Relaxed surfaces of HfBa2Cu2Te5 (C2/m)

Miller indices refer to the conventional cell with roughly a = 15.5 Å, b = 4.3 Å, c = 10.3 Å, beta = 116.3°. A slab's termination, or an adsorbate's site, needn't be the most stable one. Unless it was free, the lattice is the bulk crystal's, which may come from another functional.

A (10-1) slab (6 Ba, 6 Cu, 3 Hf and 15 Te atoms), relaxed in r2SCAN:
30
Lattice="4.3881 0 0 0 14.0863 0 0 0 30.2926" pbc="T T F"
Te 0 4.229 8.603
Te 2.194 7.946 8.594
Cu 0 6.737 9.155
Te 2.194 12.525 9.85
Hf 2.194 5.31 10.23
Ba 0 0.949 10.26
Ba 0 10.009 10.535
Te 2.194 2.967 11.902
Te 0 6.648 11.896
Cu 0 4.181 12.534
Cu 2.194 12.565 12.451
Te 2.194 10.095 13.49
Te 0 13.622 13.54
Ba 2.194 6.736 14.887
Te 0 4.171 15.146
Hf 0 11.214 15.146
Ba 2.194 1.606 15.405
Te 0 8.807 16.753
Te 2.194 12.334 16.802
Cu 0 4.161 17.758
Cu 2.194 9.863 17.842
Te 0 1.695 18.397
Te 2.194 5.376 18.391
Ba 0 12.42 19.757
Ba 0 7.394 20.032
Hf 2.194 3.032 20.063
Te 2.194 9.904 20.443
Cu 0 1.605 21.138
Te 2.194 0.397 21.698
Te 0 4.113 21.69
